Relaxed structures from a DFT study of N on O's site next to N on O's site in HfO2 (P21/c); at a 3-fold site of O

They can include metastable forms, forms that only their symmetry keeps from distorting, and reference structures, such as a clean host or a free molecule. Many lattices were held, and may come from another functional. Learned potentials proposed many of the starting structures, and made any amorphous part.

A supercell with the defect (32 Hf, 2 N and 62 O atoms, charge +1, net moment 1 μB), relaxed in r2SCAN:
96
Lattice="1.7293 0 -10.4475 9.3624 0 5.2101 -5.1136 -10.3633 0.0068" pbc="T T T"
O -1.34 -8.635 -9.652
Hf 0.429 -2.368 -9.346
Hf -2.488 -10.14 -8.915
O -0.767 -6.052 -8.641
O 4.391 -0.803 -8.637
O 1.06 -9.006 -7.932
O 1.022 -3.86 -7.933
O 1.526 -6.506 -7.694
O 1.547 -1.321 -7.737
N 3.648 -3.922 -7.452
O -1.744 -9.461 -7.04
Hf 5.125 -5.392 -6.793
Hf -0.061 -5.392 -6.727
Hf 5.08 -0.19 -6.737
Hf 2.189 -7.975 -6.292
Hf 2.173 -2.77 -6.32
Hf 7.349 -2.82 -6.298
O -1.215 -6.907 -6.012
O 3.855 -6.781 -6.011
O 3.855 -1.606 -5.959
O 0.628 -9.1 -5.32
O 5.715 -9.103 -5.348
O 0.626 -3.913 -5.342
O 5.767 -3.928 -5.342
O 1.096 -6.43 -5.102
O 6.225 -6.445 -5.131
O 1.109 -1.258 -5.127
O 6.231 -1.267 -5.114
O 3.008 -3.585 -4.565
O -2.169 -8.672 -4.413
O 2.94 -8.635 -4.426
O 8.09 -3.477 -4.424
Hf 4.662 -2.379 -4.16
Hf -0.453 -7.575 -4.13
Hf 4.653 -7.532 -4.139
Hf 1.758 -10.152 -3.698
Hf -3.351 -10.145 -3.701
Hf 1.758 -4.975 -3.707
Hf 6.868 -4.969 -3.711
O -1.619 -6.064 -3.412
O 3.46 -6.058 -3.384
O 8.601 -0.872 -3.444
O 3.402 -0.987 -3.335
O 0.19 -3.84 -2.756
O 0.161 -9.063 -2.71
O 5.298 -9.02 -2.736
O 5.287 -3.85 -2.729
O 0.692 -6.534 -2.508
O 5.787 -6.509 -2.513
O 0.653 -1.333 -2.53
O 5.774 -1.339 -2.514
O -2.632 -9.537 -1.784
O 2.501 -9.501 -1.822
O 2.481 -4.28 -1.766
O 7.59 -4.321 -1.812
Hf -0.874 -5.427 -1.537
Hf 4.211 -5.391 -1.518
Hf 4.193 -0.265 -1.501
Hf 9.333 -0.207 -1.548
Hf 1.268 -2.736 -1.187
Hf 1.312 -8.016 -1.098
Hf 6.426 -7.984 -1.101
Hf 6.417 -2.81 -1.106
O -2.081 -6.919 -0.825
O 3.03 -6.903 -0.813
O 8.154 -1.726 -0.843
O 2.998 -1.804 -0.67
O -0.268 -9.13 -0.105
O 4.867 -9.108 -0.126
O -0.092 -3.933 -0.11
O 4.84 -3.914 -0.09
O 0.204 -6.502 0.086
O 5.357 -6.433 0.101
O 0.286 -1.268 0.106
O 5.383 -1.243 0.097
O 2.069 -8.652 0.783
O 7.18 -3.462 0.778
Hf 8.877 -2.368 1.041
Hf -1.362 -7.589 1.082
Hf 3.782 -7.555 1.063
Hf 3.883 -2.333 1.189
Hf 0.892 -10.121 1.521
Hf 0.766 -5.085 1.517
Hf 6.037 -4.972 1.51
N 2.082 -3.451 1.719
O 2.579 -6.083 1.79
O 7.718 -0.858 1.79
O 4.445 -9.028 2.481
O 4.566 -3.84 2.517
O 4.919 -6.504 2.708
O 4.955 -1.317 2.742
O 1.651 -9.456 3.412
O 6.819 -4.31 3.419
Hf 8.456 -0.19 3.68
Hf 5.564 -7.995 4.116
O 7.338 -1.728 4.411

A supercell with the defect (32 Hf, 2 N and 62 O atoms, charge +1, net moment 1 μB), relaxed in HSE06:
96
Lattice="1.7293 0 -10.4475 9.3624 0 5.2101 -5.1136 -10.3633 0.0068" pbc="T T T"
O -1.328 -8.656 -9.672
Hf 0.423 -2.366 -9.346
Hf -2.484 -10.14 -8.916
O -0.779 -6.071 -8.622
O 4.381 -0.816 -8.621
O 1.071 -9.007 -7.94
O 1.03 -3.861 -7.94
O 1.517 -6.501 -7.685
O 1.537 -1.319 -7.731
N 3.647 -3.925 -7.46
O -1.734 -9.445 -7.057
Hf 5.121 -5.396 -6.791
Hf -0.065 -5.391 -6.727
Hf 5.075 -0.19 -6.737
Hf 2.195 -7.975 -6.294
Hf 2.177 -2.767 -6.321
Hf 7.352 -2.823 -6.299
O -1.227 -6.887 -5.993
O 3.848 -6.771 -5.994
O 3.848 -1.598 -5.949
O 5.727 -9.103 -5.356
O 0.637 -3.911 -5.351
O 0.639 -9.097 -5.329
O 5.779 -3.928 -5.347
O 1.086 -6.43 -5.094
O 6.214 -6.449 -5.122
O 1.099 -1.26 -5.121
O 6.219 -1.267 -5.106
O 3.012 -3.59 -4.573
O -2.157 -8.687 -4.432
O 2.952 -8.651 -4.445
O 8.104 -3.497 -4.444
Hf 4.657 -2.378 -4.159
Hf -0.457 -7.573 -4.131
Hf 4.649 -7.532 -4.139
Hf 1.761 -10.15 -3.7
Hf -3.345 -10.144 -3.703
Hf 1.763 -4.974 -3.708
Hf 6.872 -4.969 -3.711
O -1.632 -6.083 -3.392
O 3.451 -6.07 -3.37
O 8.59 -0.888 -3.426
O 3.396 -0.997 -3.324
O 0.202 -3.839 -2.764
O 0.174 -9.063 -2.719
O 5.31 -9.022 -2.745
O 5.298 -3.851 -2.736
O 0.68 -6.531 -2.501
O 5.775 -6.507 -2.505
O 0.643 -1.331 -2.523
O 5.763 -1.337 -2.506
O -2.62 -9.522 -1.803
O 2.513 -9.481 -1.842
O 2.489 -4.267 -1.78
O 7.601 -4.303 -1.832
Hf -0.88 -5.429 -1.536
Hf 4.206 -5.391 -1.518
Hf 4.19 -0.266 -1.502
Hf 9.328 -0.206 -1.549
Hf 1.27 -2.734 -1.193
Hf 1.315 -8.016 -1.098
Hf 6.431 -7.984 -1.101
Hf 6.42 -2.81 -1.107
O -2.094 -6.901 -0.806
O 3.018 -6.884 -0.793
O 8.142 -1.708 -0.825
O 2.991 -1.798 -0.66
O -0.256 -9.128 -0.113
O 4.88 -9.106 -0.134
O -0.075 -3.934 -0.115
O 4.851 -3.912 -0.097
O 0.192 -6.504 0.095
O 5.346 -6.435 0.108
O 0.275 -1.272 0.111
O 5.371 -1.243 0.104
O 2.081 -8.671 0.762
O 7.193 -3.481 0.758
Hf 8.873 -2.367 1.039
Hf -1.368 -7.589 1.081
Hf 3.777 -7.554 1.063
Hf 3.88 -2.33 1.193
Hf 0.897 -10.12 1.519
Hf 0.767 -5.087 1.521
Hf 6.041 -4.971 1.511
N 2.093 -3.471 1.718
O 2.569 -6.106 1.814
O 7.707 -0.876 1.807
O 4.456 -9.03 2.473
O 4.574 -3.841 2.511
O 4.91 -6.503 2.716
O 4.943 -1.316 2.748
O 1.662 -9.44 3.392
O 6.832 -4.291 3.398
Hf 8.45 -0.19 3.679
Hf 5.567 -7.997 4.116
O 7.325 -1.709 4.43

A supercell with the defect (32 Hf, 2 N and 62 O atoms, charge +1, net moment 1 μB), relaxed in PBEsol:
96
Lattice="1.7293 0 -10.4475 9.3624 0 5.2101 -5.1136 -10.3633 0.0068" pbc="T T T"
O -1.337 -8.635 -9.652
Hf 0.433 -2.363 -9.347
Hf -2.491 -10.135 -8.915
O -0.766 -6.05 -8.64
O 4.389 -0.803 -8.638
O 1.06 -9.005 -7.93
O 1.025 -3.858 -7.93
O 1.527 -6.506 -7.697
O 1.547 -1.321 -7.74
N 3.661 -3.919 -7.455
O -1.744 -9.464 -7.039
Hf 5.128 -5.398 -6.788
Hf -0.059 -5.398 -6.726
Hf 5.082 -0.196 -6.737
Hf 2.188 -7.981 -6.292
Hf 2.169 -2.776 -6.321
Hf 7.346 -2.825 -6.298
O -1.217 -6.909 -6.012
O 3.855 -6.786 -6.009
O 3.856 -1.614 -5.965
O 0.628 -9.102 -5.319
O 5.717 -9.104 -5.345
O 0.627 -3.915 -5.34
O 5.768 -3.929 -5.337
O 1.096 -6.429 -5.104
O 6.226 -6.444 -5.13
O 1.111 -1.259 -5.131
O 6.23 -1.266 -5.116
O 3.01 -3.584 -4.566
O -2.168 -8.669 -4.414
O 2.942 -8.636 -4.426
O 8.093 -3.478 -4.424
Hf 4.664 -2.374 -4.16
Hf -0.45 -7.571 -4.13
Hf 4.655 -7.528 -4.138
Hf -3.353 -10.139 -3.702
Hf 1.756 -10.148 -3.698
Hf 1.756 -4.97 -3.707
Hf 6.867 -4.964 -3.709
O -1.621 -6.064 -3.413
O 3.459 -6.057 -3.385
O 8.6 -0.872 -3.443
O 3.402 -0.984 -3.339
O 0.189 -3.839 -2.756
O 0.162 -9.063 -2.708
O 5.299 -9.019 -2.734
O 5.288 -3.849 -2.726
O 0.691 -6.536 -2.511
O 5.786 -6.509 -2.513
O 0.653 -1.335 -2.534
O 5.773 -1.34 -2.516
O -2.631 -9.537 -1.785
O 2.503 -9.502 -1.822
O 2.482 -4.28 -1.77
O 7.593 -4.322 -1.812
Hf -0.874 -5.432 -1.539
Hf 4.212 -5.395 -1.517
Hf 4.194 -0.271 -1.502
Hf 9.336 -0.212 -1.548
Hf 1.264 -2.74 -1.188
Hf 1.309 -8.021 -1.098
Hf 6.423 -7.989 -1.1
Hf 6.414 -2.814 -1.106
O -2.082 -6.919 -0.824
O 3.026 -6.902 -0.81
O 8.153 -1.727 -0.843
O 2.997 -1.806 -0.672
O -0.268 -9.13 -0.104
O 4.866 -9.11 -0.122
O -0.094 -3.934 -0.112
O 4.841 -3.915 -0.088
O 0.205 -6.499 0.083
O 5.355 -6.433 0.1
O 0.284 -1.266 0.101
O 5.384 -1.241 0.093
O 2.069 -8.65 0.784
O 7.181 -3.461 0.778
Hf 8.878 -2.363 1.04
Hf -1.358 -7.583 1.083
Hf 3.781 -7.548 1.065
Hf 3.88 -2.333 1.19
Hf 0.888 -10.119 1.52
Hf 0.761 -5.079 1.515
Hf 6.033 -4.967 1.51
N 2.082 -3.445 1.727
O 2.576 -6.078 1.795
O 7.717 -0.857 1.79
O 4.445 -9.027 2.483
O 4.561 -3.84 2.52
O 4.919 -6.505 2.708
O 4.955 -1.319 2.741
O 1.652 -9.46 3.412
O 6.818 -4.311 3.416
Hf 8.458 -0.195 3.68
Hf 5.562 -8 4.117
O 7.337 -1.73 4.411

A supercell with the defect (32 Hf, 2 N and 62 O atoms, charge +1, net moment 1 μB), relaxed in RPBE:
96
Lattice="1.7293 0 -10.4475 9.3624 0 5.2101 -5.1136 -10.3633 0.0068" pbc="T T T"
O -1.363 -8.595 -9.615
Hf 0.436 -2.369 -9.346
Hf -2.49 -10.137 -8.913
O -0.741 -6.014 -8.676
O 4.412 -0.773 -8.671
O 1.046 -8.998 -7.92
O 1.012 -3.856 -7.92
O 1.545 -6.505 -7.702
O 1.56 -1.323 -7.743
N 3.652 -3.917 -7.45
O -1.764 -9.493 -7.01
Hf 5.129 -5.387 -6.797
Hf -0.058 -5.396 -6.727
Hf 5.084 -0.193 -6.739
Hf 2.185 -7.976 -6.289
Hf 2.166 -2.776 -6.319
Hf 7.347 -2.819 -6.297
O -1.192 -6.946 -6.047
O 3.863 -6.793 -6.038
O 3.865 -1.625 -5.98
O 0.614 -9.108 -5.31
O 5.699 -9.105 -5.337
O 0.612 -3.919 -5.33
O 5.752 -3.93 -5.336
O 1.108 -6.427 -5.11
O 6.238 -6.439 -5.14
O 1.123 -1.257 -5.133
O 6.245 -1.265 -5.124
O 3.002 -3.58 -4.551
O -2.189 -8.643 -4.38
O 2.92 -8.606 -4.393
O 8.066 -3.441 -4.387
Hf 4.666 -2.379 -4.162
Hf -0.45 -7.578 -4.129
Hf 4.657 -7.531 -4.139
Hf 1.756 -10.154 -3.697
Hf -3.357 -10.145 -3.697
Hf 1.752 -4.977 -3.702
Hf 6.864 -4.969 -3.71
O 8.624 -0.839 -3.478
O -1.594 -6.029 -3.448
O 3.475 -6.036 -3.405
O 3.409 -0.973 -3.354
O 0.142 -9.065 -2.7
O 5.282 -9.016 -2.726
O 0.174 -3.84 -2.746
O 5.271 -3.848 -2.72
O 0.707 -6.544 -2.517
O 5.803 -6.514 -2.522
O 0.665 -1.34 -2.538
O 5.787 -1.344 -2.525
O 2.478 -9.538 -1.787
O 7.566 -4.359 -1.775
O -2.657 -9.568 -1.749
O 2.461 -4.309 -1.733
Hf -0.87 -5.427 -1.539
Hf 4.213 -5.393 -1.517
Hf 4.194 -0.267 -1.501
Hf 9.337 -0.209 -1.548
Hf 1.265 -2.74 -1.179
Hf 1.308 -8.019 -1.096
Hf 6.421 -7.986 -1.1
Hf 6.413 -2.811 -1.106
O -2.057 -6.954 -0.86
O 8.177 -1.764 -0.877
O 3.051 -6.939 -0.844
O 3.012 -1.826 -0.691
O -0.283 -9.133 -0.094
O 4.851 -9.114 -0.114
O -0.115 -3.931 -0.103
O 4.825 -3.918 -0.082
O 0.22 -6.494 0.074
O 5.373 -6.431 0.092
O 0.303 -1.263 0.101
O 5.399 -1.239 0.087
O 2.044 -8.615 0.82
O 7.155 -3.426 0.814
Hf 8.879 -2.367 1.041
Hf -1.355 -7.585 1.082
Hf 3.785 -7.554 1.063
Hf 3.883 -2.338 1.183
Hf 0.886 -10.122 1.523
Hf 0.769 -5.075 1.511
Hf 6.033 -4.973 1.51
N 2.062 -3.413 1.728
O 2.603 -6.04 1.75
O 7.74 -0.823 1.757
O 4.429 -9.023 2.492
O 4.555 -3.837 2.523
O 4.931 -6.508 2.7
O 4.971 -1.32 2.735
O 1.632 -9.487 3.447
O 6.794 -4.348 3.455
Hf 8.461 -0.192 3.681
Hf 5.561 -7.994 4.119
O 7.365 -1.766 4.377
